Relaxed surfaces of ScCrTeO6 (P-31c)

Miller indices refer to the conventional cell with roughly a = 5.1 Å, c = 9.1 Å. A slab's termination, or an adsorbate's site, needn't be the most stable one. Unless it was free, the lattice is the bulk crystal's, which may come from another functional.

A (0001) slab (8 Cr, 48 O, 8 Sc and 8 Te atoms), relaxed in r2SCAN+U:
72
Lattice="5.0562 0 0 0 8.7576 0 0 0 33.1024" pbc="T T F"
O 4.053 1.682 8.615
O 1.541 2.67 8.552
O 4.503 4.421 8.561
O 1.596 6.039 8.56
O 4.11 7.143 8.629
O 1.844 8.689 8.639
Sc 2.552 4.327 8.916
Te 2.506 1.346 9.603
Te 0.022 5.948 9.637
Cr 5.037 2.873 9.679
Cr 2.554 7.327 9.706
O 3.242 2.99 10.603
O 0.961 4.462 10.577
O 3.405 5.684 10.638
O 3.326 0.052 10.806
O 0.914 1.486 10.751
O 0.831 7.215 10.809
Sc 0.011 0.029 11.943
Sc 2.526 4.357 12.086
O 4.187 1.582 13.203
O 1.606 2.854 13.227
O 4.329 4.341 13.198
O 1.674 5.924 13.222
O 4.132 7.222 13.198
O 1.77 8.725 13.228
Cr 2.528 1.454 14.277
Te 5.051 2.914 14.288
Cr 0.001 5.843 14.271
Te 2.534 7.302 14.263
O 0.845 1.541 15.333
O 3.435 2.879 15.329
O 0.759 4.341 15.331
O 3.379 5.926 15.323
O 0.92 7.244 15.325
O 3.302 8.72 15.324
Sc 0.003 8.741 16.546
Sc 2.525 4.395 16.556
O 1.769 0.038 17.772
O 4.15 1.5 17.774
O 1.683 2.838 17.769
O 4.282 4.416 17.779
O 1.608 5.892 17.777
O 4.205 7.21 17.779
Te 2.533 1.465 18.815
Cr 0 2.925 18.826
Te 5.05 5.834 18.839
Cr 2.528 7.294 18.831
O 3.255 0.038 19.904
O 0.922 1.524 19.875
O 3.397 2.796 19.899
O 0.758 4.411 19.875
O 3.453 5.915 19.905
O 0.854 7.213 19.88
Sc 0.003 0.022 21.016
Sc 2.517 4.35 21.16
O 4.258 4.326 22.296
O 1.697 5.921 22.293
O 1.614 2.893 22.351
O 4.342 1.389 22.499
O 4.18 7.453 22.465
O 1.567 8.674 22.526
Cr 2.548 1.506 23.423
Cr 5.03 5.81 23.396
Te 0.022 3.032 23.499
Te 2.506 7.188 23.466
Sc 5.032 0.051 24.187
O 3.532 2.697 24.487
O 0.684 4.447 24.464
O 3.475 5.994 24.474
O 0.932 7.097 24.542
O 3.082 8.715 24.542
O 0.987 1.709 24.551

A (0001) slab (8 Cr, 48 O, 8 Sc and 8 Te atoms, net moment 0.8 μB), relaxed in r2SCAN+U with the first 36 atoms held:
72
Lattice="5.0562 0 0 0 8.7576 0 0 0 31.8819" pbc="T T F"
O 1.767 0.037 12.001
O 4.141 1.512 12.001
O 1.677 2.83 12.001
O 4.295 4.416 12.001
O 1.612 5.89 12.001
O 4.205 7.209 12.001
Te 2.528 1.46 13.055
Cr 0 2.919 13.055
Te 0 5.838 13.055
Cr 2.528 7.298 13.055
O 3.289 0.037 14.11
O 0.916 1.512 14.11
O 3.379 2.83 14.11
O 0.761 4.416 14.11
O 3.444 5.89 14.11
O 0.851 7.209 14.11
Sc 0 0 15.331
Sc 2.528 4.379 15.331
O 4.205 1.549 16.551
O 1.612 2.867 16.551
O 4.295 4.342 16.551
O 1.677 5.928 16.551
O 4.141 7.246 16.551
O 1.767 8.72 16.551
Cr 2.528 1.46 17.606
Te 0 2.919 17.606
Cr 0 5.838 17.606
Te 2.528 7.298 17.606
O 0.851 1.549 18.661
O 3.444 2.867 18.661
O 0.761 4.342 18.661
O 3.379 5.928 18.661
O 0.916 7.246 18.661
O 3.289 8.72 18.661
Sc 0 0 19.881
Sc 2.528 4.379 19.881
O 1.49 2.654 7.398
O 4.018 7.033 7.398
O 1.86 0.038 7.47
O 3.978 1.714 7.459
O 4.388 4.417 7.471
O 1.45 6.093 7.459
Cr 2.481 1.411 8.35
Cr 5.009 5.79 8.35
Te 5.048 2.912 8.506
Te 2.52 7.291 8.506
O 0.774 4.368 9.528
O 3.302 8.747 9.528
O 0.898 1.542 9.562
O 3.425 2.893 9.562
O 3.426 5.92 9.562
O 0.897 7.272 9.562
Sc 2.524 4.365 10.739
Sc 5.052 8.744 10.739
O 2.093 5.755 21.31
O 4.38 1.389 21.415
O 1.562 3.1 21.362
O 3.908 4.041 21.388
O 4.171 7.693 21.359
O 1.503 8.692 21.357
Te 0.004 5.805 22.006
Te 2.508 1.486 22.275
Cr 2.553 7.32 22.319
Cr 5.018 2.898 22.415
Sc 2.545 4.447 23.017
Sc 5.03 8.69 23.047
O 0.952 6.995 23.328
O 0.584 4.452 23.372
O 3.607 6.089 23.373
O 3.078 0.052 23.491
O 0.973 1.629 23.484
O 3.418 2.696 23.526

A (10-12) slab (8 Cr, 48 O, 8 Sc and 8 Te atoms), relaxed in r2SCAN+U:
72
Lattice="5.0562 0 0 0 12.6304 0 0 0 26.8055" pbc="T T F"
O 4.073 0.279 7.443
O 1.591 6.657 7.48
O 0.9 3.979 7.827
O 3.382 10.292 7.854
Cr 0.12 5.615 8.161
Te 2.673 11.969 8.246
O 1.677 1.026 8.258
O 4.172 7.469 8.335
Sc 2.339 3.154 8.68
O 0.94 11.27 8.666
O 3.391 5.014 8.809
Sc 4.965 9.33 8.8
Cr 0.045 0.42 9.104
Te 2.545 6.748 9.077
O 4.331 2.176 9.508
O 1.768 8.503 9.494
O 0.934 5.934 9.88
O 3.428 12.213 9.949
O 1.61 3.221 10.617
O 4.193 9.563 10.653
O 0.813 0.663 10.948
O 3.304 6.942 10.869
Te 5.049 2.393 11.259
Cr 2.513 8.711 11.294
O 4.198 4.11 11.527
O 1.593 10.459 11.578
Sc 5.039 6.066 11.763
Sc 2.515 12.403 11.88
O 3.449 1.68 12.063
O 0.84 8.022 12.091
Cr 2.53 3.418 12.337
Te 5.056 9.729 12.39
O 1.763 5.22 12.672
O 4.298 11.48 12.663
O 0.849 2.584 12.987
O 3.438 8.936 13.057
O 4.146 6.245 13.749
O 1.679 12.596 13.818
O 3.287 3.701 14.143
O 0.765 9.961 14.134
Te 2.529 5.452 14.415
Cr 5.054 11.763 14.469
O 4.135 0.87 14.742
O 1.688 7.159 14.715
Sc 0.013 2.778 14.926
Sc 2.545 9.115 15.043
O 0.935 4.722 15.228
O 3.387 11.071 15.278
Te 2.535 0.157 15.546
Cr 0.015 6.469 15.511
O 1.716 1.887 15.857
O 4.28 8.239 15.937
O 3.391 5.618 16.152
O 0.918 11.96 16.188
O 4.156 2.967 16.856
O 1.595 9.247 16.926
O 3.253 0.375 17.298
O 0.76 6.677 17.312
Cr 2.483 2.13 17.701
Te 5.039 8.433 17.728
Sc 2.619 5.85 18.006
O 4.193 10.167 17.997
O 1.588 3.911 18.14
Sc 0.189 12.027 18.126
O 0.851 1.524 18.548
O 3.413 7.712 18.47
Te 4.912 3.212 18.559
Cr 2.408 9.566 18.644
O 4.202 4.889 18.951
O 1.628 11.202 18.979
O 0.937 8.524 19.325
O 3.512 2.271 19.363

A (10-13) slab (20 Cr, 120 O, 20 Sc and 20 Te atoms), relaxed in r2SCAN+U with the first 68 atoms held:
180
Lattice="10.1124 0 0 -2.5281 15.9812 0 0 0 27.3598" pbc="T T F"
O 1.767 8.439 11.598
O 6.823 8.439 11.598
Cr 2.528 10.27 11.612
Cr 7.584 10.27 11.612
O -1.612 12.028 11.678
O 3.444 12.028 11.678
Sc 2.528 13.966 11.82
Sc 7.584 13.966 11.82
Cr 0 1.68 12.028
Cr 5.056 1.68 12.028
O 0.761 3.511 12.043
O 5.817 3.511 12.043
O 1.612 15.903 11.963
O 6.669 15.903 11.963
O -0.916 7.227 12.437
O 4.141 7.227 12.437
O 0.851 10.944 12.429
O 5.907 10.944 12.429
O -0.761 14.691 12.802
O 4.295 14.691 12.802
Te 2.528 0.48 12.859
Te 7.584 0.48 12.859
O 3.379 2.207 12.946
O 8.436 2.207 12.946
Sc 2.528 4.175 13.067
Sc 7.584 4.175 13.067
O 1.677 6.143 13.188
O 6.733 6.143 13.188
Te 2.528 7.871 13.275
Te 7.584 7.871 13.275
O 3.289 9.641 13.332
O 8.346 9.641 13.332
O 0.916 1.123 13.697
O 5.972 1.123 13.697
O 1.677 13.388 13.705
O 6.733 13.388 13.705
O -0.761 4.84 14.092
O 4.295 4.84 14.092
Cr 0 6.671 14.106
Cr 5.056 6.671 14.106
O 0.916 8.429 14.171
O 5.972 8.429 14.171
Sc 0 10.366 14.314
Sc 5.056 10.366 14.314
O -0.916 12.304 14.456
O 4.141 12.304 14.456
Cr 0 14.062 14.522
Cr 5.056 14.062 14.522
O 0.761 15.893 14.536
O 5.817 15.893 14.536
O 1.612 3.628 14.931
O 6.669 3.628 14.931
O 3.379 7.345 14.922
O 8.436 7.345 14.922
O 1.767 11.092 15.296
O 6.823 11.092 15.296
Te 2.528 12.862 15.353
Te 7.584 12.862 15.353
O -1.677 14.589 15.44
O 3.379 14.589 15.44
Sc 0 0.576 15.561
Sc 5.056 0.576 15.561
O 4.205 2.544 15.682
O 9.261 2.544 15.682
Te 0 4.271 15.769
Te 5.056 4.271 15.769
O 0.761 6.041 15.826
O 5.817 6.041 15.826
O 4.151 14.182 7.413
O -0.989 14.3 7.437
Te 2.389 7.885 7.748
O 2.871 9.774 7.665
O 7.937 9.779 7.67
O 1.815 5.73 7.834
Te 7.452 7.868 7.758
O 6.874 5.748 7.852
O 1.62 13.307 8.069
O 6.732 13.438 8.096
Te 2.632 15.171 8.151
O 0.844 0.853 8.306
O 6.041 0.866 8.353
Sc 2.605 11.53 8.367
Sc 7.651 11.506 8.364
Te -2.382 15.121 8.384
O 0.816 8.211 8.679
O 5.883 8.22 8.681
O 4.048 4.473 8.786
O 9.092 4.456 8.787
O 6.004 15.705 8.942
Cr 0.076 13.894 9.047
Cr 5.06 13.923 9.021
O 0.914 15.713 9.043
O -0.656 12.042 9.08
O 4.439 12.038 9.069
Cr 2.456 5.305 9.319
Cr 7.516 5.311 9.342
O 3.307 7.18 9.329
O 8.369 7.178 9.342
Sc 2.451 1.592 9.448
Sc 7.478 1.65 9.441
O 1.559 3.499 9.428
O 6.604 3.529 9.439
O 3.343 14.509 9.858
O 1.603 10.819 9.975
O 6.666 10.83 9.977
O -1.632 14.517 10.002
O 4.275 2.274 10.333
O 9.348 2.263 10.336
Te -0.057 4.08 10.363
Te 4.987 4.095 10.371
O 0.883 5.781 10.395
O 5.938 5.793 10.41
Sc -0.008 7.753 10.464
Sc 5.037 7.76 10.462
O -0.872 9.785 10.639
O 4.189 9.795 10.637
Te 0.008 11.484 10.813
Te 5.068 11.499 10.814
O 0.802 13.242 10.811
O 5.853 13.262 10.806
O 1.663 0.985 11.21
O 6.72 0.977 11.214
O 3.42 4.744 11.248
O 8.484 4.735 11.243
O -0.806 9.792 16.249
O 4.257 9.78 16.245
O 0.924 13.539 16.173
O 5.956 13.534 16.179
Cr 2.524 3.066 16.59
Cr 7.58 3.057 16.591
O 1.7 1.246 16.674
O 6.775 1.218 16.662
O 3.478 4.79 16.724
O 8.531 4.779 16.733
Sc 2.547 6.826 16.804
Sc 7.605 6.834 16.803
O 3.3 12.336 17.037
O -1.796 12.358 17.045
O 1.625 8.716 17.081
O 6.687 8.729 17.092
Cr 2.565 10.454 17.083
Cr 7.625 10.484 17.087
O 9.12 0.049 17.449
O 5.923 3.73 17.406
O 0.869 3.751 17.402
O 4.05 0.13 17.463
O -0.731 7.392 17.774
O 4.333 7.387 17.775
Sc 5.129 12.941 17.926
Te -0.019 9.262 17.99
Te 5.04 9.254 17.987
Sc 0.185 12.972 18.034
O 0.919 10.976 18.076
O 5.944 11.013 18.065
Te 2.413 0.739 18.413
Te 7.482 0.685 18.377
O 8.223 2.507 18.376
O 3.157 2.569 18.381
O 4.158 14.903 18.369
O -0.997 14.981 18.375
O 1.788 6.215 18.564
O 6.847 6.211 18.561
O 3.493 10.034 18.692
O -1.562 10.056 18.695
O 6.692 13.768 19.045
Cr 7.353 15.303 19.018
Sc 4.925 3.243 19.088
Sc -0.129 3.257 19.075
O 1.541 13.771 19.051
Cr 2.328 15.417 19.07
Cr 0.292 6.61 19.179
Cr 5.354 6.606 19.18
O 5.935 1.29 19.314
O 0.83 1.355 19.284
O 0.479 8.374 19.647
O 5.544 8.372 19.647
O -0.352 5.047 19.777
O 4.717 5.031 19.772
O 3.4 0.34 19.945
O 8.576 0.271 19.893

A (2-1-14) slab (16 Cr, 96 O, 16 Sc and 16 Te atoms), relaxed in r2SCAN+U:
144
Lattice="8.7576 0 0 0 13.6049 0 0 0 29.3251" pbc="T T F"
O 8.729 2.423 7.483
O 0.029 9.225 7.483
O 1.375 4.619 8.41
O 7.221 4.552 8.418
O 1.537 11.355 8.418
O 7.383 11.422 8.41
Cr 1.43 2.809 8.735
Cr 7.328 9.612 8.735
Te 7.418 2.744 8.778
Sc 0.068 5.916 8.806
Te 1.34 9.546 8.778
Sc 8.69 12.719 8.806
O 7.175 0.814 8.931
O 1.583 7.616 8.931
O 1.585 0.753 8.973
O 7.173 7.555 8.973
O 4.376 0.445 9.145
O 4.382 7.248 9.145
O 5.839 2.74 9.889
O 2.918 9.542 9.889
O 2.976 2.721 9.985
O 5.781 9.524 9.985
O 0.024 2.8 10.103
O 8.734 9.602 10.103
Te 2.941 0.764 10.304
Cr 5.812 0.776 10.344
Cr 2.946 7.579 10.344
Te 5.816 7.567 10.304
Sc 4.369 4.187 10.575
Sc 4.389 10.989 10.575
O 5.899 5.652 10.735
O 2.859 12.455 10.735
O 2.827 5.633 10.778
O 5.93 12.435 10.778
O 0.029 5.573 10.857
O 8.729 12.375 10.857
O 1.582 0.882 11.716
O 4.335 0.947 11.689
O 4.422 7.749 11.689
O 7.176 7.684 11.716
O 7.263 0.836 11.79
O 1.494 7.639 11.79
Te 1.456 5.745 12.135
Cr 7.287 5.742 12.115
Cr 1.471 12.544 12.115
Te 7.302 12.547 12.135
Sc 0.049 2.279 12.152
Sc 8.709 9.082 12.152
O 1.532 3.829 12.427
O 7.204 3.768 12.446
O 1.554 10.571 12.446
O 7.226 10.632 12.428
O 4.418 3.697 12.532
O 4.34 10.499 12.532
O 0.034 5.877 13.427
O 8.723 12.679 13.427
O 2.838 5.812 13.48
O 5.886 5.751 13.519
O 2.872 12.554 13.519
O 5.919 12.615 13.48
Sc 4.377 0.463 13.753
Cr 2.918 3.865 13.825
Te 5.867 3.853 13.82
Sc 4.381 7.266 13.753
Te 2.89 10.655 13.82
Cr 5.839 10.668 13.825
O 2.838 1.909 14.144
O 5.901 1.947 14.103
O 2.857 8.75 14.103
O 5.919 8.711 14.144
O 0.055 1.83 14.228
O 8.703 8.633 14.228
O 4.433 3.995 15.098
O 4.324 10.798 15.098
O 1.522 3.878 15.222
O 7.217 3.917 15.181
O 1.541 10.719 15.181
O 7.236 10.68 15.222
Te 1.488 1.972 15.505
Cr 7.297 1.96 15.501
Cr 1.46 8.763 15.501
Te 7.269 8.775 15.505
Sc 8.755 5.362 15.572
Sc 0.002 12.165 15.572
O 7.217 0.013 15.845
O 1.507 0.074 15.806
O 1.54 6.815 15.845
O 7.251 6.877 15.806
O 4.344 6.751 15.898
O 4.413 13.554 15.898
O 0.039 2.128 16.793
O 8.719 8.931 16.793
O 5.91 1.996 16.898
O 2.825 2.057 16.879
O 2.847 8.798 16.898
O 5.932 8.86 16.879
Cr 2.908 0.084 17.21
Te 5.834 0.081 17.19
Sc 4.428 3.546 17.173
Te 2.923 6.883 17.19
Cr 5.849 6.886 17.21
Sc 4.33 10.349 17.173
O 2.884 4.989 17.535
O 5.873 11.792 17.535
O 5.961 4.944 17.609
O 8.714 4.879 17.636
O 0.044 11.681 17.636
O 2.797 11.746 17.609
O 7.206 0.192 18.547
O 4.408 0.252 18.468
O 1.552 6.995 18.547
O 4.35 7.055 18.468
O 1.52 0.173 18.59
O 7.238 6.976 18.59
Sc 8.748 1.639 18.75
Sc 0.01 8.441 18.75
Cr 1.433 5.049 18.981
Te 7.32 5.061 19.021
Te 1.437 11.864 19.021
Cr 7.324 11.852 18.981
O 4.403 3.025 19.222
O 4.355 9.828 19.222
O 7.355 3.104 19.34
O 1.403 9.907 19.34
O 1.46 3.086 19.436
O 7.297 9.888 19.436
O 8.755 5.38 20.18
O 0.003 12.183 20.18
O 2.796 5.012 20.394
O 5.963 5.073 20.352
O 5.962 11.814 20.394
O 2.794 11.875 20.352
Te 3.039 3.082 20.547
Sc 4.311 6.712 20.519
Te 5.719 9.884 20.547
Sc 4.446 13.514 20.519
Cr 5.809 3.016 20.59
Cr 2.949 9.819 20.59
O 5.753 1.206 20.915
O 2.842 1.273 20.907
O 3.004 8.008 20.915
O 5.916 8.076 20.907
O 4.35 3.403 21.842
O 4.408 10.205 21.842
